Relaxed surfaces of YSi2 (I41/amd)

Miller indices refer to the conventional cell with roughly a = 4.0 Å, c = 14.6 Å. A slab's termination, or an adsorbate's site, needn't be the most stable one. Unless it was free, the lattice is the bulk crystal's, which may come from another functional.

A (105) slab (20 Si and 10 Y atoms), relaxed in r2SCAN:
30
Lattice="4.0098 0 0 -2.0049 12.3202 0 0 0 25.6068" pbc="T T F"
Si 1.001 9.847 7.621
Si 1.002 5.361 8.053
Si 1 2.972 8.186
Y -1.005 7.615 8.188
Si -1.003 10.728 8.513
Y 3.007 0.674 8.59
Si 1.001 6.489 10.101
Y 3.006 4.249 10.23
Si 1.003 1.987 10.308
Si -1.003 11.935 10.547
Y 1.001 9.562 10.788
Si -1.004 7.225 11.054
Si 1.002 3.099 12.341
Y 3.007 0.8 12.483
Si -1.002 10.768 12.586
Si -1.003 8.419 13.021
Y 1.003 6.067 13.124
Si 3.007 3.768 13.266
Si -1.001 11.963 14.553
Y 1.004 9.625 14.818
Si -1.002 7.252 15.06
Si 3.007 4.88 15.299
Y 1.003 2.618 15.376
Si 3.009 0.378 15.506
Y 1.003 6.193 17.017
Si -1.002 8.46 17.093
Si 3.01 3.895 17.421
Y -1 11.573 17.419
Si 3.008 1.506 17.553
Si 1.004 9.34 17.986

A (105) slab (36 Si and 18 Y atoms), relaxed in r2SCAN:
54
Lattice="4.0098 0 0 0 24.6404 0 0 0 25.6068" pbc="T T F"
Si 1.002 9.643 7.636
Si 1.002 5.251 8.081
Y 3.007 7.476 8.167
Si 3.007 15.007 8.232
Si 1.002 2.901 8.301
Si 3.007 10.559 8.447
Y 1.002 12.766 8.594
Y 3.007 0.647 8.742
Si 1.002 23.102 8.729
Si 3.007 18.859 9.795
Si 1.002 6.418 10.103
Y 1.002 16.423 10.09
Y 3.007 4.217 10.314
Si 3.007 14.091 10.311
Si 1.002 1.991 10.47
Si 3.007 11.708 10.544
Y 3.007 21.931 10.711
Si 1.002 24.281 10.691
Y 1.002 9.425 10.797
Si 1.002 19.557 10.854
Si 3.007 7.146 11.035
Si 3.007 15.366 12.233
Si 1.002 3.12 12.478
Y 1.002 13.041 12.485
Y 3.007 0.804 12.656
Si 3.007 10.753 12.663
Si 1.002 23.109 12.726
Si 3.007 8.435 12.944
Si 1.002 20.718 12.881
Y 3.007 18.384 12.95
Y 1.002 6.147 13.121
Si 1.002 16.068 13.129
Si 3.007 3.821 13.374
Si 3.007 12.041 14.572
Y 1.002 9.762 14.809
Si 1.002 24.271 14.753
Si 1.002 19.547 14.916
Y 3.007 21.896 14.895
Si 3.007 7.48 15.063
Si 1.002 17.197 15.137
Si 3.007 5.096 15.296
Y 3.007 14.97 15.292
Y 1.002 2.764 15.517
Si 1.002 12.769 15.504
Si 3.007 0.328 15.811
Y 3.007 18.541 16.865
Si 1.002 20.726 16.878
Y 1.002 6.421 17.012
Si 3.007 8.629 17.159
Si 1.002 16.287 17.306
Si 3.007 4.18 17.375
Y 3.007 11.711 17.439
Si 1.002 13.936 17.526
Si 1.002 9.545 17.97

A (105) slab with Y beyond the crystal's formula (34 Si and 18 Y atoms), relaxed in r2SCAN:
52
Lattice="4.0098 0 0 0 24.6404 0 0 0 26.3725" pbc="T T F"
Y 1.002 1.205 7.882
Si 3.007 23.784 7.912
Si 3.007 7.317 9.059
Si 3.007 2.919 9.163
Si 1.002 19.405 9.2
Y 1.002 5.122 9.53
Si 3.007 0.523 9.769
Si 1.002 14.962 9.753
Y 3.007 17.198 9.814
Si 1.002 12.579 9.891
Y 1.002 22.611 9.854
Si 1.002 8.151 9.984
Si 3.007 20.247 10.128
Y 3.007 10.348 10.215
Si 3.007 3.914 11.384
Y 1.002 1.653 11.641
Si 3.007 23.857 11.737
Si 1.002 16.156 11.756
Y 3.007 13.863 11.913
Si 1.002 11.576 12.02
Si 1.002 9.201 12.126
Si 3.007 21.495 12.113
Y 3.007 6.931 12.228
Si 1.002 4.623 12.364
Y 1.002 19.215 12.427
Si 3.007 16.887 12.71
Si 3.007 0.498 13.663
Y 1.002 22.81 13.945
Si 1.002 12.762 14.008
Y 3.007 10.454 14.144
Si 1.002 8.184 14.247
Si 3.007 20.53 14.26
Si 1.002 5.809 14.353
Y 3.007 3.522 14.459
Si 1.002 1.229 14.616
Si 3.007 18.169 14.635
Y 1.002 15.732 14.731
Si 3.007 13.471 14.989
Y 3.007 7.038 16.158
Si 3.007 21.778 16.245
Si 1.002 9.234 16.388
Si 1.002 4.806 16.481
Y 1.002 19.414 16.518
Y 3.007 0.187 16.559
Si 1.002 2.423 16.62
Si 3.007 16.862 16.604
Y 1.002 12.263 16.843
Si 3.007 14.466 17.209
Si 1.002 22.62 17.173
Si 3.007 10.068 17.314
Y 1.002 16.181 18.491
Si 3.007 18.241 18.46

A (105) slab with Y beyond the crystal's formula (38 Si and 20 Y atoms), relaxed in r2SCAN:
58
Lattice="8.0195 0 0 -2.0049 12.3202 0 0 0 25.6068" pbc="T T F"
Si 1.007 9.818 7.637
Si 5.018 9.851 7.643
Si 5.018 5.313 8.044
Si 5.007 2.882 8.216
Y -1.074 7.669 8.168
Y 3.087 7.684 8.174
Si 1.007 2.79 8.315
Si 3.001 10.693 8.542
Si -0.987 10.661 8.564
Y 3.001 0.587 8.654
Y 7.031 0.585 8.67
Si 1.015 6.388 9.765
Si 5.016 6.471 10.076
Y 2.989 4.156 10.207
Y 7.045 4.154 10.203
Si 5.016 1.908 10.349
Si 1.006 1.851 10.399
Si -1.008 11.799 10.637
Si 3.016 11.851 10.612
Y 1.015 9.492 10.811
Y 5.005 9.495 10.836
Si -0.917 7.125 10.967
Si 2.934 7.135 10.978
Si 5.007 3.12 12.321
Si 1.008 3.091 12.36
Y 3.014 0.758 12.556
Y 7.009 0.786 12.606
Si -0.985 10.762 12.72
Si 2.999 10.764 12.685
Si -1.02 8.426 12.887
Si 3.016 8.424 12.922
Y 1.01 6.081 13.001
Y 5.006 6.109 13.051
Si 7.011 3.776 13.246
Si 3.012 3.747 13.286
Si -1.088 12.062 14.639
Si 3.081 12.053 14.629
Y 1.009 9.693 14.771
Y 4.999 9.695 14.796
Si 2.998 7.336 14.995
Si -0.997 7.389 14.97
Si 7.013 5.016 15.207
Si 3.003 4.959 15.258
Y 0.975 2.713 15.404
Y 5.031 2.711 15.4
Si 3.004 0.396 15.531
Si 7.005 0.479 15.842
Y 0.988 6.282 16.937
Y 5.019 6.281 16.953
Si -1.018 8.527 17.043
Si 3.014 8.494 17.065
Si 7.013 4.077 17.292
Si 3.013 3.986 17.391
Y -0.931 11.518 17.439
Y 2.928 11.503 17.433
Si 3.001 1.554 17.563
Si 0.997 9.336 17.964
Si 5.007 9.369 17.97
